Relaxed structures from a DFT study of these cases:
- an O vacancy with added F near the interface of amorphous HfO2 on amorphous InGaZnO4
- an O vacancy near the interface of amorphous HfO2 on amorphous InGaZnO4

They can include metastable forms and reference structures, such as a clean host or a free molecule. Learned potentials proposed many of the starting structures, and made any amorphous part.

A periodic cell (Ga20Hf40In20O159Zn20, charge +2), relaxed in r2SCAN:
259
Lattice="11 0 0 0 11 0 0 0 26.3517" pbc="T T T"
O 7.878 0.997 0.069
O 6.072 8.369 0.118
In 1.744 9.289 0.249
O 4.419 5.69 0.431
O 5.206 0.061 0.472
Ga 0.892 4.356 0.725
O 3.461 8.248 0.685
O 10.36 5.575 0.817
In 9.484 2.157 0.884
Zn 5.247 2.003 0.995
O 0.222 7.938 1.137
O 7.65 9.75 1.546
Zn 6.99 7.507 1.622
O 7.21 5.435 1.669
In 4.845 9.559 1.837
In 1.909 1.041 1.906
In 9.714 9.535 1.859
O 0.762 10.287 1.867
O 1.853 5.426 1.971
Zn 7.274 0.573 2.061
O 0.895 2.912 2.053
O 3.687 2.152 2.201
Ga 9.03 5.514 2.192
In 3.676 6.584 2.196
O 6.658 2.42 2.347
O 8.795 7.444 2.336
Ga 0.696 6.811 2.529
O 9.258 3.673 2.627
O 9.252 0.886 2.667
Zn 6.199 4.21 2.828
O 5.371 7.746 2.817
Zn 2.874 3.763 2.857
O 3.222 10.467 2.858
O 2.026 7.852 3.199
O 4.509 4.823 3.407
O 5.86 10.871 3.404
O 10.475 5.941 3.639
Ga 1.622 9.651 3.568
Zn 4.262 0.977 3.714
Zn 8.15 2.473 3.826
In 0.099 3.861 3.807
O 10.337 9.303 3.944
O 1.228 0.67 4.092
In 9.115 7.603 4.519
In 10.195 0.395 4.584
O 1.982 4.063 4.623
O 7.632 6.002 4.603
In 5.807 7.188 4.795
Ga 6.85 10.382 4.841
O 3.715 6.737 4.959
O 7.297 8.66 5.024
O 6.8 3.262 5.059
O 10.18 2.648 5.196
O 8.185 0.658 5.261
O 3.766 1.842 5.389
O 2.059 9.495 5.427
In 3.782 4.656 5.459
Ga 7.259 4.8 5.945
Ga 2.979 8.024 5.982
In 2.022 0.702 6.066
Zn 5.498 2.121 6.064
O 5.961 0.083 6.319
O 5.602 5.527 6.412
O 9.917 7.555 6.478
O 10.963 10.813 6.516
O 4.701 8.467 6.689
Zn 0.364 8.875 6.713
Ga 10.617 3.077 6.927
Ga 7.793 0.974 7.094
O 1.806 7.468 7.292
O 0.049 4.808 7.365
O 8.367 4.883 7.412
Zn 1.766 5.603 7.447
Ga 4.836 10.146 7.426
O 3.245 4.404 7.545
O 1.022 1.994 7.611
Ga 9.727 6.135 7.58
O 6.51 2.209 7.729
O 3.125 10.787 7.688
O 9.222 2.176 7.786
Zn 5.352 6.953 7.762
O 8.478 10.653 8.187
In 10.448 0.473 8.488
O 7.034 7.321 8.623
O 0.585 9.593 8.845
In 7.831 3.433 8.977
Ga 4.425 4.442 9.027
O 5.67 10.384 9.028
Zn 2.177 2.346 9.068
In 7.484 9.205 9.237
Ga 2.366 10.068 9.233
O 4.207 6.366 9.29
O 10.137 6.758 9.326
Zn 5.58 1.331 9.406
O 4.071 2.669 9.513
O 6.173 4.608 9.623
Ga 10.801 8.409 10.037
O 3.574 8.909 10.004
O 2.183 0.549 10.259
O 7.229 1.891 10.345
O 10.193 1.08 10.485
O 9.166 3.979 10.487
In 6.368 6.565 10.487
Ga 2.966 7.193 10.471
O 9.211 9.174 10.627
Ga 9.625 5.716 10.78
O 1.675 2.939 10.887
O 1.269 7.813 10.993
O 6.447 8.757 11.069
Ga 4.897 9.812 11.121
In 8.415 0.482 11.319
O 5.125 0.635 11.361
O 3.037 5.516 11.376
Zn 0.758 0.648 11.615
In 3.459 1.852 11.577
O 8.202 6.479 11.63
Ga 1.591 4.471 11.795
O 10.97 5.263 11.928
Zn 6.321 2.599 12.002
In 9.713 3.102 12.337
O 5.479 6.355 12.36
O 4.673 3.38 12.472
O 0.333 9.973 12.531
In 8.648 8.509 12.648
O 4.113 9.235 12.711
Ga 4.214 5.133 12.822
O 7.914 2.077 12.93
Ga 1.074 8.355 12.976
O 8.19 10.528 13.094
O 10.961 1.692 13.217
O 2.666 0.943 13.287
O 10.404 7.534 13.33
Zn 7.258 6.024 13.402
O 1.967 6.782 13.488
Zn 5.511 8.172 13.455
O 1.561 4.013 13.596
O 9.627 4.353 13.964
O 7.294 7.832 13.99
Zn 10.562 10.822 14.043
Hf 0.115 5.76 14.098
Zn 3.28 10.264 14.141
Hf 1.649 2.193 14.501
O 6.939 4.552 14.468
Hf 7.632 0.952 14.739
O 4.057 5.349 14.658
O 1.797 8.909 14.79
O 4.702 7.972 15.245
O 5.888 2.224 15.298
Hf 2.872 7.145 15.326
O 9.265 0.021 15.441
O 0.895 0.384 15.582
O 3.295 2.539 15.707
Hf 5.308 4.121 15.671
O 9.794 6.123 15.663
O 8.682 2.42 15.773
Hf 8.596 4.449 15.773
O 1.361 5.775 15.813
O 6.381 10.786 15.801
O 3.799 10.47 15.998
O 0.669 2.868 16.197
Hf 4.734 1.111 16.622
Hf 10.258 1.369 16.677
Hf 5.614 9.098 16.655
Hf 1.186 9.652 16.796
O 6.87 4.98 16.921
O 2.457 8.005 17.147
O 7.343 8.169 17.065
O 10.694 8.156 17.186
Hf 0.045 6.141 17.315
Hf 2.252 3.313 17.487
O 4.379 4.093 17.485
O 9.821 4.452 17.49
O 10.506 10.637 17.798
O 4.934 7.504 17.947
O 6.01 1.585 18.113
O 3.476 1.852 18.228
Hf 8.972 8.841 18.154
Hf 6.567 6.432 18.292
O 2.189 10.32 18.345
O 9.434 1.932 18.415
O 1.695 5.067 18.391
O 5.064 10.077 18.433
O 7.969 10.492 18.664
O 1.08 2.337 18.837
Hf 3.464 8.61 19.02
Hf 5.199 3.193 19.24
O 8.209 7.186 19.209
Hf 10.213 3.627 19.344
O 10.594 6.051 19.35
Hf 9.674 0.37 19.74
O 5.748 5.267 19.662
Hf 6.365 0.308 19.81
Hf 2.555 0.814 19.777
O 1.659 7.843 19.761
O 9.97 9.124 19.952
O 8.664 4.599 20.242
O 6.846 2.515 20.259
Hf 1.41 5.849 20.323
O 4.587 1.32 20.422
O 0.569 0.189 20.642
O 4.267 7.601 20.635
O 3.06 9.968 20.63
O 4.048 3.829 20.773
O 9.773 2.196 20.857
O 0.508 4.103 20.904
Hf 9.264 6.46 20.912
O 8.12 0.216 21.044
Hf 0.732 9.142 21.107
O 6.031 9.86 21.429
O 2.316 1.96 21.492
Hf 4.667 5.71 21.574
O 0.133 6.993 21.725
Hf 7.708 3.525 21.757
O 8.032 7.735 21.876
Hf 0.447 2.242 21.985
O 2.563 5.944 21.964
O 6.549 5.181 22.178
Hf 4.218 9.195 22.252
Hf 4.177 2.334 22.356
Hf 7.938 9.704 22.402
O 2.095 8.672 22.602
O 10.126 9.533 22.588
O 8.949 5.348 22.722
O 4.083 0.204 22.85
O 6.237 2.454 22.902
O 5.121 7.333 23.067
O 4.188 4.283 23.206
O 8.806 2.79 23.34
Hf 1.564 6.93 23.435
O 0.644 0.784 23.514
Hf 7.246 6.653 23.514
O 0.482 3.38 23.625
O 8.525 0.028 24.041
O 7.239 8.699 24.097
O 3.315 2.108 24.338
Hf 9.724 4.367 24.402
Hf 10.416 10.395 24.417
O 3.997 9.224 24.502
O 6.139 0.275 24.567
Hf 7.335 1.953 24.58
O 0.114 5.994 24.558
O 2.977 6.317 24.7
Hf 4.149 0.203 24.871
O 5.923 5.797 24.871
O 0.63 8.604 24.905
Hf 1.24 2.023 25.07
O 8.561 6.282 25.115
Hf 4.014 4.319 25.175
Hf 4.616 7.385 25.314
O 5.594 3.058 25.749
O 8.264 3.559 25.672
Hf 10.183 7.243 25.841
Hf 7.279 9.979 25.782
O 9.302 9.192 25.914
O 10.801 0.764 25.972
O 10.772 3.289 25.988
O 2.283 3.679 26.039
O 2.403 0.353 26.132
Zn 6.831 4.765 26.249

A periodic cell (Ga20Hf40In20O159Zn20, charge +1, net moment 1 μB), relaxed in r2SCAN:
259
Lattice="11 0 0 0 11 0 0 0 26.3517" pbc="T T T"
O 7.861 1.046 0.041
O 6.047 8.397 0.116
In 1.723 9.314 0.243
O 5.175 0.081 0.454
O 4.364 5.712 0.451
Ga 0.854 4.358 0.722
O 3.433 8.264 0.691
In 9.498 2.181 0.89
O 10.349 5.596 0.858
Zn 5.233 2.025 1.005
O 0.216 7.96 1.13
O 7.615 9.789 1.536
Zn 6.972 7.518 1.624
O 7.183 5.444 1.703
In 4.838 9.575 1.834
O 0.735 10.309 1.84
In 1.873 1.062 1.895
In 9.688 9.58 1.866
O 0.778 2.883 2.002
O 1.833 5.399 1.986
Zn 7.268 0.605 2.077
O 3.651 2.171 2.185
Ga 9.002 5.527 2.226
O 6.651 2.432 2.327
In 3.654 6.594 2.255
O 8.789 7.475 2.305
Ga 0.669 6.803 2.507
O 9.262 0.86 2.633
O 9.231 3.677 2.642
O 5.363 7.765 2.816
O 3.196 10.475 2.811
Zn 2.906 3.78 2.896
Zn 6.214 4.206 2.913
O 1.996 7.853 3.178
O 4.508 4.839 3.434
O 5.833 10.884 3.396
O 10.454 5.951 3.641
Ga 1.609 9.657 3.562
Zn 4.218 0.968 3.707
In 0.1 3.866 3.809
Zn 8.163 2.465 3.855
O 10.346 9.306 3.93
O 1.225 0.653 4.085
In 9.124 7.622 4.523
In 10.197 0.392 4.591
O 1.988 4.054 4.622
O 7.65 6.017 4.576
In 5.809 7.211 4.802
Ga 6.837 10.405 4.831
O 3.706 6.754 4.93
O 6.775 3.299 5.012
O 7.307 8.685 4.993
O 8.17 0.697 5.225
O 10.191 2.622 5.183
O 3.741 1.804 5.383
O 2.11 9.5 5.407
In 3.76 4.694 5.528
Ga 7.259 4.819 5.92
Ga 3.003 8.025 5.998
In 2.038 0.648 6.084
Zn 5.458 2.155 6.053
O 5.965 0.096 6.319
O 5.619 5.572 6.386
O 9.901 7.55 6.491
O 10.973 10.76 6.502
O 4.739 8.449 6.694
Zn 0.384 8.834 6.745
Ga 10.635 3.022 6.93
Ga 7.763 0.982 7.088
O 0.049 4.771 7.302
O 1.802 7.446 7.258
O 8.331 4.911 7.421
Ga 4.881 10.126 7.449
Zn 1.755 5.592 7.545
O 1.026 1.934 7.626
O 3.263 4.443 7.649
Ga 9.756 6.107 7.571
O 6.479 2.25 7.697
O 3.165 10.751 7.727
O 9.206 2.163 7.775
Zn 5.406 6.938 7.792
O 8.468 10.603 8.096
In 10.425 0.388 8.461
O 7.063 7.25 8.721
O 0.663 9.529 8.842
In 7.808 3.479 8.939
O 5.747 10.375 9.035
Zn 2.16 2.176 9.13
In 7.561 9.153 9.234
Ga 4.269 4.491 9.295
O 4.328 6.402 9.33
O 10.294 6.643 9.314
Ga 2.438 9.995 9.285
Zn 5.522 1.326 9.377
O 4.01 2.653 9.623
O 6.101 4.481 10.003
Ga 10.943 8.304 10.034
O 3.691 8.912 10.093
O 7.175 1.956 10.245
O 2.247 0.456 10.332
O 10.112 0.958 10.427
O 9.137 3.943 10.522
In 6.326 6.56 10.612
O 9.323 9.027 10.563
Ga 3.229 7.178 10.722
Ga 9.574 5.703 10.756
O 1.532 2.703 10.954
O 2.886 5.229 11.05
O 1.418 7.83 11.077
O 6.558 8.802 11.145
Ga 4.976 9.85 11.173
In 8.267 0.572 11.252
O 5.162 0.672 11.355
Zn 0.685 0.657 11.547
Ga 1.404 4.326 11.65
O 8.173 6.468 11.589
In 3.501 1.865 11.672
Zn 6.274 3.043 11.67
O 10.915 5.296 11.959
O 4.712 6.755 12.056
In 9.497 3.169 12.469
In 8.554 8.416 12.462
O 4.643 3.564 12.587
O 0.381 9.991 12.563
Ga 3.828 5.246 12.801
O 4.275 9.398 12.837
O 7.652 2.198 12.895
Ga 1.106 8.351 12.956
O 8.221 10.562 13.01
O 10.771 1.673 13.182
O 2.65 1.018 13.37
O 2.142 6.679 13.414
O 10.443 7.528 13.425
O 1.59 4.004 13.514
Zn 5.507 8.091 13.499
Zn 10.236 10.744 13.872
O 7.315 7.899 13.985
O 9.742 4.357 14.118
Hf 0.205 5.758 14.105
Zn 3.307 10.325 14.155
Hf 1.428 2.174 14.426
Hf 7.388 0.911 14.626
O 4.239 5.497 14.633
O 1.885 8.813 14.742
O 5.658 2.246 15.15
Zn 8.228 6.918 15.279
Hf 3.006 7.138 15.296
Hf 5.588 4.219 15.423
O 7.34 5.057 15.376
O 4.754 8.156 15.379
O 8.951 10.832 15.393
O 0.654 0.277 15.494
O 8.443 2.293 15.675
O 6.061 10.806 15.736
O 1.513 5.735 15.787
O 2.869 2.622 15.863
O 9.972 6.137 15.859
O 0.15 2.736 15.971
Hf 9.179 4.166 16.139
O 3.328 10.694 16.064
Hf 10.003 1.101 16.55
Hf 4.485 1.246 16.55
Hf 1.337 9.745 16.69
O 7.591 8.001 16.849
Hf 5.862 9.037 16.803
O 10.792 8.294 17.128
O 2.41 7.845 17.16
O 5.373 4.332 17.347
Hf 1.71 3.335 17.486
Hf 0.554 6.447 17.467
O 10.824 4.398 17.559
O 8.234 4.688 17.859
O 10.435 10.621 17.873
O 5.137 7.418 17.958
O 5.807 1.474 18.053
O 9.315 2.055 18.243
Hf 9.058 8.788 18.201
O 3.418 2.27 18.273
Hf 6.687 6.081 18.323
O 2.218 10.294 18.351
O 2.043 5.161 18.526
O 5.068 9.929 18.508
O 7.899 10.388 18.54
O 0.969 2.017 18.71
Hf 3.509 8.516 19.04
Hf 5.151 3.189 19.188
O 8.051 7.248 19.233
Hf 9.785 3.866 19.273
O 10.529 6.12 19.3
Hf 9.626 0.529 19.63
Hf 2.505 0.852 19.709
O 1.612 7.779 19.674
Hf 6.272 0.251 19.768
O 5.759 5.252 19.789
O 9.956 8.859 20.005
O 6.792 2.5 20.174
O 4.51 1.272 20.377
Hf 1.361 5.791 20.388
O 8.525 4.827 20.463
O 0.433 0.186 20.61
O 2.951 9.929 20.619
O 9.616 2.291 20.747
O 0.369 4.073 20.705
O 4.212 7.586 20.667
O 4.084 3.811 20.81
O 8.093 0.172 20.907
Hf 9.232 6.711 20.933
Hf 0.745 9.138 21.072
O 2.212 1.996 21.41
O 5.956 9.926 21.439
Hf 7.531 3.545 21.744
Hf 4.625 5.702 21.654
O 0.143 7.018 21.751
Hf 0.325 2.278 21.884
O 7.88 7.831 21.876
O 2.509 5.921 22.004
Hf 4.089 2.329 22.344
O 6.485 5.19 22.311
Hf 4.148 9.218 22.276
Hf 7.875 9.785 22.404
O 2.054 8.687 22.605
O 10.063 9.542 22.567
O 3.998 0.215 22.841
O 8.935 5.609 22.823
O 6.135 2.427 22.86
O 5.061 7.377 23.095
O 4.123 4.287 23.234
O 8.689 2.897 23.276
O 0.555 0.836 23.44
O 0.385 3.424 23.518
Hf 1.506 6.964 23.481
Hf 7.224 6.718 23.568
O 8.496 0.108 23.999
O 7.223 8.764 24.114
O 3.234 2.11 24.299
Hf 9.657 4.437 24.372
Hf 10.373 10.423 24.384
O 3.938 9.258 24.515
O 6.098 0.307 24.551
Hf 7.271 2.002 24.588
O 0.067 6.028 24.601
O 2.932 6.34 24.713
Hf 4.1 0.236 24.878
O 5.875 5.842 24.901
O 0.595 8.626 24.892
Hf 1.173 2.064 25
Hf 3.979 4.353 25.208
O 8.483 6.336 25.231
Hf 4.564 7.417 25.349
O 8.21 3.608 25.634
O 5.548 3.057 25.722
Hf 7.241 10.026 25.794
O 10.77 0.806 25.916
O 10.724 3.34 25.926
Hf 10.136 7.282 25.883
O 9.277 9.25 25.906
O 2.233 3.694 26.008
O 2.355 0.386 26.104
Zn 6.826 4.834 26.267

A periodic cell (Ga20Hf40In20O159Zn20, charge +1, net moment 1 μB), relaxed in r2SCAN:
259
Lattice="11 0 0 0 11 0 0 0 26.3517" pbc="T T T"
O 7.843 1.043 0.045
O 6.048 8.395 0.117
In 1.727 9.311 0.236
O 5.176 0.076 0.449
O 4.372 5.718 0.456
Ga 0.861 4.374 0.712
O 3.435 8.265 0.7
In 9.475 2.196 0.877
O 10.348 5.601 0.862
Zn 5.248 2.019 1.002
O 0.223 7.964 1.127
O 7.612 9.787 1.542
Zn 6.988 7.542 1.631
O 7.196 5.459 1.708
In 4.838 9.579 1.837
O 0.739 10.314 1.83
In 1.876 1.066 1.884
In 9.691 9.593 1.859
O 0.817 2.909 2.005
O 1.843 5.425 1.962
Zn 7.278 0.604 2.086
O 3.662 2.166 2.167
Ga 9.012 5.536 2.237
O 6.662 2.432 2.335
In 3.666 6.604 2.268
O 8.804 7.485 2.309
Ga 0.676 6.81 2.505
O 9.272 0.858 2.617
O 9.237 3.679 2.643
Zn 2.883 3.779 2.843
O 5.381 7.777 2.818
O 3.195 10.481 2.809
Zn 6.224 4.212 2.888
O 1.992 7.862 3.192
O 4.508 4.815 3.388
O 5.834 10.89 3.397
O 10.464 5.955 3.641
Ga 1.597 9.669 3.55
Zn 4.22 0.978 3.697
In 0.104 3.868 3.805
Zn 8.158 2.489 3.869
O 10.362 9.32 3.923
O 1.226 0.677 4.072
In 9.144 7.632 4.525
In 10.199 0.407 4.577
O 1.995 4.07 4.591
O 7.669 6.028 4.588
In 5.841 7.234 4.809
Ga 6.843 10.418 4.83
O 3.739 6.756 4.871
O 6.773 3.32 5.034
O 7.334 8.706 4.994
O 8.173 0.716 5.219
O 10.185 2.636 5.182
O 3.756 1.811 5.376
In 3.797 4.682 5.449
O 2.116 9.521 5.388
Ga 7.27 4.841 5.945
Ga 3.004 8.025 5.921
In 2.047 0.663 6.067
Zn 5.47 2.158 6.06
O 5.975 0.099 6.325
O 5.622 5.597 6.38
O 9.917 7.555 6.49
O 10.981 10.759 6.479
O 4.727 8.466 6.655
Zn 0.407 8.832 6.731
Ga 10.636 3.038 6.926
Ga 7.779 0.99 7.083
O 1.821 7.428 7.187
O 0.082 4.774 7.321
O 8.369 4.902 7.425
Ga 4.865 10.134 7.434
O 3.292 4.384 7.527
Zn 1.807 5.578 7.48
O 1.031 1.942 7.605
Ga 9.784 6.107 7.566
O 6.493 2.242 7.712
O 3.152 10.753 7.719
O 9.218 2.164 7.772
Zn 5.311 6.954 7.789
O 8.476 10.615 8.101
In 10.455 0.388 8.427
O 6.984 7.301 8.673
O 0.675 9.519 8.824
In 7.831 3.454 8.968
O 5.706 10.388 9.041
Zn 2.151 2.208 9.113
Ga 4.368 4.444 9.095
In 7.532 9.173 9.212
O 4.192 6.347 9.282
O 10.266 6.669 9.317
Ga 2.445 9.994 9.284
Zn 5.552 1.341 9.362
O 4.019 2.659 9.572
O 6.135 4.543 9.752
Ga 10.923 8.327 10.031
O 3.687 8.903 10.11
O 2.253 0.473 10.314
O 7.251 1.87 10.276
O 10.209 0.972 10.388
O 9.153 3.93 10.54
In 6.337 6.541 10.544
O 9.305 9.091 10.561
Ga 3.194 7.159 10.719
Ga 9.584 5.693 10.754
O 1.552 2.761 10.943
O 1.388 7.836 11.072
O 6.574 8.841 11.132
In 8.424 0.447 11.218
O 2.874 5.282 11.215
Ga 4.988 9.87 11.168
O 5.154 0.722 11.38
O 8.165 6.481 11.536
Zn 0.722 0.648 11.575
In 3.449 1.881 11.631
Ga 1.403 4.35 11.733
Zn 6.249 2.611 11.812
O 10.89 5.305 11.988
O 4.787 6.766 12.014
In 9.486 3.163 12.489
O 4.712 3.487 12.536
In 8.529 8.392 12.467
O 0.374 9.99 12.57
Ga 4.028 5.195 12.718
O 4.292 9.424 12.834
O 7.714 2.103 12.97
Ga 1.053 8.341 12.97
O 8.265 10.518 13.025
O 10.758 1.653 13.177
O 2.622 1.02 13.342
O 10.375 7.539 13.445
O 2.022 6.732 13.461
Zn 5.495 8.095 13.496
O 1.483 3.982 13.576
Zn 10.233 10.728 13.897
O 7.289 7.863 13.988
O 9.672 4.365 14.135
Hf 0.16 5.76 14.133
Zn 3.282 10.326 14.147
Hf 1.407 2.151 14.448
O 4.225 5.471 14.562
Hf 7.411 0.873 14.671
O 1.874 8.847 14.767
O 5.66 2.245 15.162
Zn 8.214 6.914 15.294
Hf 2.962 7.122 15.273
Hf 5.562 4.214 15.445
O 7.308 5.056 15.424
O 4.724 8.124 15.367
O 8.96 10.805 15.438
O 0.646 0.279 15.51
O 8.435 2.27 15.724
O 6.047 10.787 15.748
O 1.495 5.716 15.81
O 2.862 2.617 15.866
O 9.951 6.131 15.889
O 0.127 2.737 15.982
O 3.326 10.697 16.061
Hf 9.161 4.154 16.162
Hf 10.004 1.097 16.587
Hf 4.478 1.241 16.555
Hf 1.335 9.734 16.694
Hf 5.827 9.011 16.791
O 7.576 8.015 16.854
O 10.783 8.291 17.139
O 2.398 7.833 17.158
O 5.33 4.326 17.361
Hf 1.702 3.336 17.491
Hf 0.55 6.446 17.49
O 10.812 4.393 17.578
O 8.218 4.671 17.886
O 10.433 10.613 17.902
O 5.121 7.398 17.959
O 5.797 1.464 18.06
Hf 9.048 8.791 18.206
O 9.309 2.051 18.273
O 3.408 2.263 18.277
Hf 6.68 6.073 18.332
O 2.227 10.283 18.352
O 2.038 5.153 18.54
O 5.066 9.909 18.51
O 7.907 10.4 18.568
O 0.963 2.003 18.703
Hf 3.501 8.502 19.042
Hf 5.137 3.178 19.195
O 8.045 7.241 19.232
Hf 9.778 3.865 19.293
O 10.523 6.108 19.318
Hf 9.609 0.525 19.652
Hf 2.495 0.842 19.709
O 1.601 7.767 19.671
Hf 6.262 0.24 19.774
O 5.759 5.24 19.8
O 9.946 8.839 20.017
O 6.783 2.49 20.175
O 4.5 1.264 20.379
Hf 1.357 5.781 20.402
O 8.525 4.827 20.488
O 0.425 0.179 20.619
O 2.94 9.917 20.622
O 0.371 4.06 20.713
O 4.202 7.575 20.671
O 9.603 2.29 20.773
O 4.074 3.807 20.817
O 8.076 0.177 20.931
Hf 9.228 6.718 20.942
Hf 0.74 9.13 21.076
O 2.207 1.988 21.409
O 5.945 9.917 21.441
Hf 7.517 3.532 21.744
Hf 4.622 5.696 21.662
O 0.143 7.014 21.76
Hf 0.322 2.269 21.89
O 7.863 7.831 21.875
O 2.506 5.916 22.017
Hf 4.079 2.322 22.347
O 6.484 5.183 22.319
Hf 4.14 9.21 22.277
Hf 7.864 9.784 22.414
O 2.047 8.682 22.61
O 10.052 9.539 22.572
O 3.99 0.206 22.841
O 8.94 5.633 22.843
O 6.122 2.416 22.859
O 5.058 7.374 23.099
O 4.122 4.283 23.241
O 8.664 2.911 23.293
O 0.554 0.832 23.446
O 0.371 3.419 23.522
Hf 1.503 6.962 23.491
Hf 7.221 6.717 23.569
O 8.491 0.106 24.008
O 7.223 8.758 24.123
O 3.226 2.101 24.296
Hf 9.655 4.436 24.378
Hf 10.366 10.424 24.388
O 6.093 0.299 24.543
O 3.926 9.253 24.522
Hf 7.248 2.007 24.598
O 0.064 6.026 24.613
O 2.931 6.341 24.721
Hf 4.095 0.232 24.876
O 5.871 5.835 24.901
O 0.589 8.624 24.893
Hf 1.171 2.064 25.005
Hf 3.992 4.356 25.215
O 8.471 6.327 25.252
Hf 4.564 7.415 25.357
O 5.552 3.044 25.712
O 8.22 3.597 25.663
Hf 7.235 10.027 25.796
O 10.759 0.815 25.919
O 10.731 3.348 25.933
Hf 10.131 7.283 25.89
O 9.274 9.251 25.914
O 2.241 3.696 26.004
O 2.349 0.385 26.1
Zn 6.867 4.875 26.261
